Relaxed structures: Fm-3m HoS(100) on I4/m XeIF7(001)

4 cells of HoS(100) on 1 of XeIF7(001), with [01-1] along [100]; the film is strained by −3.9% and −3.9% in the plane and +0.6% along its normal. The learned potential PET-MAD placed the film on the substrate, for up to three pairs of terminations. DFT then relaxed up to 6 Å on each side of the interface, with the rest of the substrate held and the rest of the film rigid, and the same atoms of each slab alone.

The interface (56 F, 20 Ho, 8 I, 20 S and 8 Xe atoms), relaxed in r2SCAN+rVV10:
112
Lattice="7.4152 0 0 0 7.4152 0 0 0 51.2" pbc="T T F"
F 3.729 3.703 6.81
F 3.175 1.883 8.36
F 5.536 3.153 8.381
F 1.909 4.251 8.364
F 4.261 5.51 8.383
I 3.718 3.696 8.666
Xe 3.721 0 10.975
F 4.522 1.861 10.963
F 1.885 2.907 10.954
Xe 0.021 3.707 10.964
F 5.577 4.513 10.958
F 2.916 5.555 10.951
F 0.005 7.414 12.185
I 3.71 3.711 13.164
F 3.228 1.887 13.476
F 5.532 3.225 13.483
F 1.885 4.188 13.479
F 4.188 5.534 13.49
F 5.596 0.477 13.719
F 0.473 1.823 13.729
F 6.935 5.593 13.731
F 1.825 6.947 13.732
I 0 0 14.063
F 3.708 3.708 15.024
Xe 3.708 0 16.258
F 1.83 0.789 16.258
F 6.626 1.83 16.258
Xe 0 3.708 16.258
F 0.789 5.586 16.258
F 5.586 6.626 16.258
F 3.708 3.708 17.492
I 0 0 18.453
F 5.608 0.48 18.78
F 0.48 1.808 18.78
F 6.935 5.608 18.78
F 1.808 6.935 18.78
F 3.228 1.9 19.004
F 5.515 3.228 19.004
F 1.9 4.188 19.004
F 4.188 5.515 19.004
I 3.708 3.708 19.331
F 0 0 20.292
Xe 3.708 0 21.526
F 4.497 1.878 21.526
F 1.878 2.918 21.526
Xe 0 3.708 21.526
F 5.537 4.497 21.526
F 2.918 5.537 21.526
F 0 0 22.76
I 3.708 3.708 23.721
F 3.235 1.895 24.044
F 1.895 4.179 24.043
F 5.517 3.23 24.059
F 4.182 5.517 24.059
F 5.618 0.473 24.291
F 0.481 1.802 24.275
F 6.934 5.6 24.258
F 1.823 6.929 24.251
I 0.016 7.402 24.61
F 3.698 3.703 25.578
F 0.954 5.487 26.623
Xe 3.743 0.028 26.732
F 1.948 0.947 26.676
Xe 0.051 3.686 26.706
F 6.571 1.881 26.8
F 5.54 6.526 26.776
I 0.385 7.165 29.304
F 0.716 3.92 30.347
F 2.694 2.05 30.419
F 6.07 2.243 30.386
F 2.942 5.397 30.74
F 4.555 7.34 30.711
Ho 0.672 2.013 31.263
Ho 4.421 1.849 31.631
Ho 0.973 5.553 31.679
Ho 4.398 5.821 32.218
S 6.317 3.904 32.798
S 2.491 0.168 32.941
S 6.46 0.18 32.886
S 2.627 3.693 32.977
S 4.487 5.72 35.399
Ho 6.363 0.151 35.542
Ho 6.345 3.859 35.498
Ho 2.624 0.158 35.605
S 0.777 2.011 35.574
Ho 2.64 3.843 35.601
S 4.506 1.995 35.718
S 0.784 5.699 35.721
S 2.641 0.146 38.388
S 6.348 0.146 38.388
Ho 0.787 2 38.388
Ho 4.494 2 38.388
S 2.641 3.854 38.388
S 6.348 3.854 38.388
Ho 0.787 5.708 38.388
Ho 4.494 5.708 38.388
S 0.786 1.999 41.099
S 4.494 1.999 41.099
S 0.786 5.707 41.099
S 4.494 5.707 41.099
Ho 2.641 0.144 41.224
Ho 6.348 0.144 41.224
Ho 2.641 3.852 41.224
Ho 6.348 3.852 41.224
Ho 0.786 1.999 43.754
Ho 4.494 1.999 43.754
Ho 0.786 5.707 43.754
Ho 4.494 5.707 43.754
S 2.639 0.146 44.168
S 6.347 0.146 44.168
S 2.639 3.853 44.168
S 6.347 3.853 44.168

The strained slab of Fm-3m HoS(100) alone (20 Ho and 20 S atoms), relaxed in r2SCAN+rVV10:
40
Lattice="7.4152 0 0 0 7.4152 0 0 0 25.6" pbc="T T F"
S 2.807 0.094 7.113
S 6.514 0.094 7.114
S 2.807 3.802 7.113
S 6.514 3.802 7.114
Ho 0.953 1.948 7.555
Ho 4.66 1.948 7.555
Ho 0.953 5.656 7.555
Ho 4.66 5.656 7.555
Ho 2.807 0.094 10.034
Ho 6.514 0.094 10.034
Ho 2.807 3.802 10.034
Ho 6.514 3.802 10.034
S 0.953 1.948 10.133
S 4.66 1.948 10.133
S 0.953 5.656 10.133
S 4.66 5.656 10.133
S 2.807 0.094 12.805
S 6.514 0.094 12.805
Ho 0.953 1.948 12.805
Ho 4.66 1.948 12.805
S 2.807 3.802 12.805
S 6.514 3.802 12.805
Ho 0.953 5.656 12.805
Ho 4.66 5.656 12.805
S 0.952 1.947 15.516
S 4.66 1.947 15.516
S 0.952 5.655 15.516
S 4.66 5.655 15.516
Ho 2.807 0.092 15.641
Ho 6.514 0.092 15.641
Ho 2.807 3.8 15.641
Ho 6.514 3.8 15.641
Ho 0.952 1.947 18.171
Ho 4.66 1.947 18.171
Ho 0.952 5.655 18.171
Ho 4.66 5.655 18.171
S 2.805 0.094 18.585
S 6.513 0.094 18.585
S 2.805 3.801 18.585
S 6.513 3.801 18.585
